Relaxed structures: Cu2GeS2Se

Biaxial strain was applied to Cu2GeS2Se in the (001) plane. Positive strain is tensile. Indices refer to the conventional cell of the ordered crystal (Imm2). The atoms and the rest of the lattice relaxed, so that the only stress is the imposed one.

Cu2GeS2Se (Imm2), relaxed in HISS (our DFT code):
{"group": "Imm2", "cell": {"a": 3.8, "b": 11.279, "c": 5.452}, "sites": [["Cu", "4d", 0, 0.3233, 0.9994], ["Ge", "2a", 0, 0, 0.9424], ["S", "4d", 0, 0.1647, 0.7332], ["Se", "2b", 0, 0.5, 0.7198]]}

Cu2GeS2Se (Imm2), relaxed in LDA (SIESTA):
{"group": "Imm2", "cell": {"a": 3.821, "b": 11.173, "c": 5.3}, "sites": [["Cu", "4d", 0, 0.3208, 0.0037], ["Ge", "2a", 0, 0, 0.941], ["S", "4d", 0, 0.1716, 0.7211], ["Se", "2b", 0, 0.5, 0.7368]]}

Cu2GeS2Se (Imm2), -1% biaxial strain in the (001) plane, relaxed in r2SCAN (our DFT code):
{"group": "Imm2", "cell": {"a": 3.792, "b": 11.15, "c": 5.442}, "sites": [["Cu", "4d", 0, 0.3237, 0.9997], ["Ge", "2a", 0, 0, 0.9429], ["S", "4d", 0, 0.1689, 0.7274], ["Se", "2b", 0, 0.5, 0.7302]]}

Cu2GeS2Se (Imm2), -1% biaxial strain in the (001) plane, relaxed in PBEsol (our DFT code):
{"group": "Imm2", "cell": {"a": 3.778, "b": 11.079, "c": 5.388}, "sites": [["Cu", "4d", 0, 0.3237, 0.9998], ["Ge", "2a", 0, 0, 0.0567], ["S", "4d", 0, 0.1711, 0.2758], ["Se", "2b", 0, 0.5, 0.2648]]}

Cu2GeS2Se (Imm2), -1% biaxial strain in the (001) plane, relaxed in r2SCAN+D3(BJ)-ATM (our DFT code):
{"group": "Imm2", "cell": {"a": 3.776, "b": 11.104, "c": 5.42}, "sites": [["Cu", "4d", 0, 0.3238, 0.9995], ["Ge", "2a", 0, 0, 0.9431], ["S", "4d", 0, 0.1691, 0.7272], ["Se", "2b", 0, 0.5, 0.7308]]}

Cu2GeS2Se (Imm2), -1% biaxial strain in the (001) plane, relaxed in HISS (our DFT code):
{"group": "Imm2", "cell": {"a": 3.763, "b": 11.166, "c": 5.514}, "sites": [["Cu", "4d", 0, 0.3241, 0.001], ["Ge", "2a", 0, 0, 0.0575], ["S", "4d", 0, 0.1654, 0.266], ["Se", "2b", 0, 0.5, 0.2812]]}

Cu2GeS2Se (Imm2), -1% biaxial strain in the (001) plane, relaxed in HSE06 (our DFT code):
{"group": "Imm2", "cell": {"a": 3.791, "b": 11.208, "c": 5.518}, "sites": [["Cu", "4d", 0, 0.3241, 0.0004], ["Ge", "2a", 0, 0, 0.0579], ["S", "4d", 0, 0.1666, 0.268], ["Se", "2b", 0, 0.5, 0.278]]}

Cu2GeS2Se (Imm2), -1% biaxial strain in the (001) plane, relaxed in LDA (SIESTA):
{"group": "Imm2", "cell": {"a": 3.784, "b": 11.061, "c": 5.366}, "sites": [["Cu", "4d", 0, 0.3213, 0.9966], ["Ge", "2a", 0, 0, 0.0592], ["S", "4d", 0, 0.1722, 0.278], ["Se", "2b", 0, 0.5, 0.2644]]}

Cu2GeS2Se (Imm2), -0.5% biaxial strain in the (001) plane, relaxed in r2SCAN (our DFT code):
{"group": "Imm2", "cell": {"a": 3.811, "b": 11.206, "c": 5.41}, "sites": [["Cu", "4d", 0, 0.3234, 0.0002], ["Ge", "2a", 0, 0, 0.0571], ["S", "4d", 0, 0.1686, 0.273], ["Se", "2b", 0, 0.5, 0.2693]]}

Cu2GeS2Se (Imm2), -0.5% biaxial strain in the (001) plane, relaxed in PBEsol (our DFT code):
{"group": "Imm2", "cell": {"a": 3.797, "b": 11.135, "c": 5.355}, "sites": [["Cu", "4d", 0, 0.3235, 0.9997], ["Ge", "2a", 0, 0, 0.0567], ["S", "4d", 0, 0.1708, 0.2762], ["Se", "2b", 0, 0.5, 0.2643]]}

Cu2GeS2Se (Imm2), -0.5% biaxial strain in the (001) plane, relaxed in r2SCAN+D3(BJ)-ATM (our DFT code):
{"group": "Imm2", "cell": {"a": 3.795, "b": 11.161, "c": 5.387}, "sites": [["Cu", "4d", 0, 0.3235, 0.9997], ["Ge", "2a", 0, 0, 0.943], ["S", "4d", 0, 0.1688, 0.7268], ["Se", "2b", 0, 0.5, 0.7313]]}

Cu2GeS2Se (Imm2), -0.5% biaxial strain in the (001) plane, relaxed in HISS (our DFT code):
{"group": "Imm2", "cell": {"a": 3.782, "b": 11.222, "c": 5.482}, "sites": [["Cu", "4d", 0, 0.3237, 0.0008], ["Ge", "2a", 0, 0, 0.0576], ["S", "4d", 0, 0.1651, 0.2664], ["Se", "2b", 0, 0.5, 0.2807]]}

Cu2GeS2Se (Imm2), -0.5% biaxial strain in the (001) plane, relaxed in HSE06 (our DFT code):
{"group": "Imm2", "cell": {"a": 3.81, "b": 11.264, "c": 5.486}, "sites": [["Cu", "4d", 0, 0.3237, 0.0002], ["Ge", "2a", 0, 0, 0.0579], ["S", "4d", 0, 0.1662, 0.2684], ["Se", "2b", 0, 0.5, 0.2775]]}

Cu2GeS2Se (Imm2), -0.5% biaxial strain in the (001) plane, relaxed in LDA (SIESTA):
{"group": "Imm2", "cell": {"a": 3.803, "b": 11.117, "c": 5.332}, "sites": [["Cu", "4d", 0, 0.321, 0.9964], ["Ge", "2a", 0, 0, 0.0591], ["S", "4d", 0, 0.1719, 0.2785], ["Se", "2b", 0, 0.5, 0.2638]]}

Cu2GeS2Se (Imm2), +0.5% biaxial strain in the (001) plane, relaxed in r2SCAN (our DFT code):
{"group": "Imm2", "cell": {"a": 3.849, "b": 11.319, "c": 5.346}, "sites": [["Cu", "4d", 0, 0.3228, 0.9998], ["Ge", "2a", 0, 0, 0.057], ["S", "4d", 0, 0.1681, 0.2738], ["Se", "2b", 0, 0.5, 0.2685]]}

Cu2GeS2Se (Imm2), +0.5% biaxial strain in the (001) plane, relaxed in PBEsol (our DFT code):
{"group": "Imm2", "cell": {"a": 3.836, "b": 11.246, "c": 5.289}, "sites": [["Cu", "4d", 0, 0.323, 0.0006], ["Ge", "2a", 0, 0, 0.9434], ["S", "4d", 0, 0.1703, 0.723], ["Se", "2b", 0, 0.5, 0.7367]]}

Cu2GeS2Se (Imm2), +0.5% biaxial strain in the (001) plane, relaxed in r2SCAN+D3(BJ)-ATM (our DFT code):
{"group": "Imm2", "cell": {"a": 3.833, "b": 11.273, "c": 5.322}, "sites": [["Cu", "4d", 0, 0.3229, 0], ["Ge", "2a", 0, 0, 0.057], ["S", "4d", 0, 0.1683, 0.274], ["Se", "2b", 0, 0.5, 0.2678]]}

Cu2GeS2Se (Imm2), +0.5% biaxial strain in the (001) plane, relaxed in HISS (our DFT code):
{"group": "Imm2", "cell": {"a": 3.82, "b": 11.335, "c": 5.42}, "sites": [["Cu", "4d", 0, 0.323, 0.9998], ["Ge", "2a", 0, 0, 0.9422], ["S", "4d", 0, 0.1644, 0.7327], ["Se", "2b", 0, 0.5, 0.7201]]}

Cu2GeS2Se (Imm2), +0.5% biaxial strain in the (001) plane, relaxed in HSE06 (our DFT code):
{"group": "Imm2", "cell": {"a": 3.848, "b": 11.378, "c": 5.422}, "sites": [["Cu", "4d", 0, 0.323, 0.9997], ["Ge", "2a", 0, 0, 0.058], ["S", "4d", 0, 0.1655, 0.2693], ["Se", "2b", 0, 0.5, 0.2766]]}

Cu2GeS2Se (Imm2), +0.5% biaxial strain in the (001) plane, relaxed in LDA (SIESTA):
{"group": "Imm2", "cell": {"a": 3.841, "b": 11.229, "c": 5.266}, "sites": [["Cu", "4d", 0, 0.3205, 0.0039], ["Ge", "2a", 0, 0, 0.9411], ["S", "4d", 0, 0.1713, 0.7206], ["Se", "2b", 0, 0.5, 0.7373]]}

Cu2GeS2Se (Imm2), +1% biaxial strain in the (001) plane, relaxed in r2SCAN (our DFT code):
{"group": "Imm2", "cell": {"a": 3.869, "b": 11.375, "c": 5.314}, "sites": [["Cu", "4d", 0, 0.3225, 0.0004], ["Ge", "2a", 0, 0, 0.943], ["S", "4d", 0, 0.1679, 0.7258], ["Se", "2b", 0, 0.5, 0.7319]]}

Cu2GeS2Se (Imm2), +1% biaxial strain in the (001) plane, relaxed in PBEsol (our DFT code):
{"group": "Imm2", "cell": {"a": 3.855, "b": 11.302, "c": 5.256}, "sites": [["Cu", "4d", 0, 0.3228, 0.9993], ["Ge", "2a", 0, 0, 0.0566], ["S", "4d", 0, 0.1701, 0.2774], ["Se", "2b", 0, 0.5, 0.2628]]}

Cu2GeS2Se (Imm2), +1% biaxial strain in the (001) plane, relaxed in r2SCAN+D3(BJ)-ATM (our DFT code):
{"group": "Imm2", "cell": {"a": 3.852, "b": 11.329, "c": 5.289}, "sites": [["Cu", "4d", 0, 0.3226, 0.9998], ["Ge", "2a", 0, 0, 0.0569], ["S", "4d", 0, 0.168, 0.2744], ["Se", "2b", 0, 0.5, 0.2674]]}

Cu2GeS2Se (Imm2), +1% biaxial strain in the (001) plane, relaxed in HISS (our DFT code):
{"group": "Imm2", "cell": {"a": 3.839, "b": 11.391, "c": 5.389}, "sites": [["Cu", "4d", 0, 0.3226, 0.0001], ["Ge", "2a", 0, 0, 0.9421], ["S", "4d", 0, 0.164, 0.7323], ["Se", "2b", 0, 0.5, 0.7205]]}

Cu2GeS2Se (Imm2), +1% biaxial strain in the (001) plane, relaxed in HSE06 (our DFT code):
{"group": "Imm2", "cell": {"a": 3.868, "b": 11.434, "c": 5.391}, "sites": [["Cu", "4d", 0, 0.3226, 0.9994], ["Ge", "2a", 0, 0, 0.0581], ["S", "4d", 0, 0.1652, 0.2697], ["Se", "2b", 0, 0.5, 0.2762]]}

Cu2GeS2Se (Imm2), +1% biaxial strain in the (001) plane, relaxed in LDA (SIESTA):
{"group": "Imm2", "cell": {"a": 3.86, "b": 11.284, "c": 5.233}, "sites": [["Cu", "4d", 0, 0.3203, 0.996], ["Ge", "2a", 0, 0, 0.0588], ["S", "4d", 0, 0.171, 0.2799], ["Se", "2b", 0, 0.5, 0.2621]]}

Cu2GeS2Se (Imm2), +1% biaxial strain in the (001) plane, other dimensions held, relaxed in r2SCAN (our DFT code):
{"group": "Imm2", "cell": {"a": 3.869, "b": 11.375, "c": 5.378}, "sites": [["Cu", "4d", 0, 0.3226, 0.9995], ["Ge", "2a", 0, 0, 0.0571], ["S", "4d", 0, 0.1679, 0.2736], ["Se", "2b", 0, 0.5, 0.2694]]}

Cu2GeS2Se (Imm2), +1% biaxial strain in the (001) plane, other dimensions held, relaxed in PBEsol (our DFT code):
{"group": "Imm2", "cell": {"a": 3.855, "b": 11.302, "c": 5.322}, "sites": [["Cu", "4d", 0, 0.3229, 0.9993], ["Ge", "2a", 0, 0, 0.0567], ["S", "4d", 0, 0.1701, 0.2767], ["Se", "2b", 0, 0.5, 0.2639]]}

Cu2GeS2Se (Imm2), +1% biaxial strain in the (001) plane, other dimensions held, relaxed in r2SCAN+D3(BJ)-ATM (our DFT code):
{"group": "Imm2", "cell": {"a": 3.852, "b": 11.329, "c": 5.354}, "sites": [["Cu", "4d", 0, 0.3227, 0.9997], ["Ge", "2a", 0, 0, 0.0571], ["S", "4d", 0, 0.1681, 0.2737], ["Se", "2b", 0, 0.5, 0.2687]]}

Cu2GeS2Se (Imm2), +1% biaxial strain in the (001) plane, other dimensions held, relaxed in HISS (our DFT code):
{"group": "Imm2", "cell": {"a": 3.839, "b": 11.391, "c": 5.451}, "sites": [["Cu", "4d", 0, 0.3225, 0.0006], ["Ge", "2a", 0, 0, 0.9416], ["S", "4d", 0, 0.164, 0.733], ["Se", "2b", 0, 0.5, 0.7183]]}

Cu2GeS2Se (Imm2), +1% biaxial strain in the (001) plane, other dimensions held, relaxed in HSE06 (our DFT code):
{"group": "Imm2", "cell": {"a": 3.868, "b": 11.434, "c": 5.454}, "sites": [["Cu", "4d", 0, 0.3227, 0.999], ["Ge", "2a", 0, 0, 0.0585], ["S", "4d", 0, 0.1652, 0.2689], ["Se", "2b", 0, 0.5, 0.2782]]}

Cu2GeS2Se (Imm2), +1% biaxial strain in the (001) plane, other dimensions held, relaxed in LDA (SIESTA):
{"group": "Imm2", "cell": {"a": 3.86, "b": 11.284, "c": 5.299}, "sites": [["Cu", "4d", 0, 0.3204, 0.996], ["Ge", "2a", 0, 0, 0.0589], ["S", "4d", 0, 0.1712, 0.2792], ["Se", "2b", 0, 0.5, 0.2634]]}
